Triclinic InAl2Ga2Sb5 from first principles

InAl2Ga2Sb5 was derived from InAl4Sb5 (Imm2; itself a constructed crystal) by replacing 50% of the Al by Ga in an ordered pattern, then rearranging the Al and Ga atoms into a pattern of space group P1.

How was it computed?
The geometry is from HSE06 (VASP, 450 eV cutoff). Values from r2SCAN (VASP) follow a separate relaxation.

Computing times, on virtual CPUs of a shared Intel Xeon server
Method | k-points | One run
HSE06 (VASP) | 2×2×2 | 12 min on 16 CPUs
r2SCAN (VASP) | 3×3×3 | 5 min on 6 CPUs
One run is the wall time to compute the 20-atom cell from scratch, at fixed geometry with those k-points, plus any analysis of its bands, orbitals and charges, which differs between methods. Semilocal runs correct the energies, forces and stresses of HSE06 (VASP) for a coarse k-mesh, and a single run's time leaves them out.

Spin-orbit coupling is left out of the properties listed below, though the crystal holds Sb. The HSE06 k-mesh is coarse, which can put its gap about 0.05 eV off.

What does the calculation predict?
Band gap (eV): HSE06 gives 1.13, r2SCAN gives 0.81
Formation energy (eV/atom): HSE06 gives −0.252, r2SCAN gives −0.233
Volume per atom (Å³): HSE06 gives 30.22, r2SCAN gives 30.31

In HSE06 the gap is direct in this ordered cell; the valence edge is mainly Sb p; the conduction edge is mainly Sb s and Ga s. PBEsol in the program VASP disagrees on the band gap, giving 0.40 eV.

What is known of its stability?
At 0 K, the machine-learned potential PET-OMat-S finds no imaginary vibration in a supercell of 80 atoms.

Where are the atoms?
The crystal is triclinic (P1). Its primitive cell in POSCAR format:
InAl2Ga2Sb5
1.0
4.4012 -0.0006 -6.2329
4.4018 0.0014 6.2333
-2.202 -11.0161 -3.1184
Al Ga In Sb
4 4 2 10
Direct
0.0001 0.797 0.5952
0.5005 0.2977 0.5952
0.9998 0.6026 0.2049
0.4994 0.8982 0.7953
0.5003 0.7013 0.4042
0.0006 0.2017 0.4044
0.4997 0.1033 0.206
0.9995 0.3976 0.7942
0 0.0004 0.0005
0.5 0.5004 0.0004
0.1123 0.3873 0.9989
0.6123 0.8883 0.0009
0.1274 0.7662 0.7896
0.6286 0.2673 0.7895
0.1289 0.9778 0.2111
0.6277 0.4765 0.2109
0.1281 0.5718 0.3997
0.6279 0.0717 0.3997
0.6272 0.6728 0.5997
0.127 0.1727 0.5998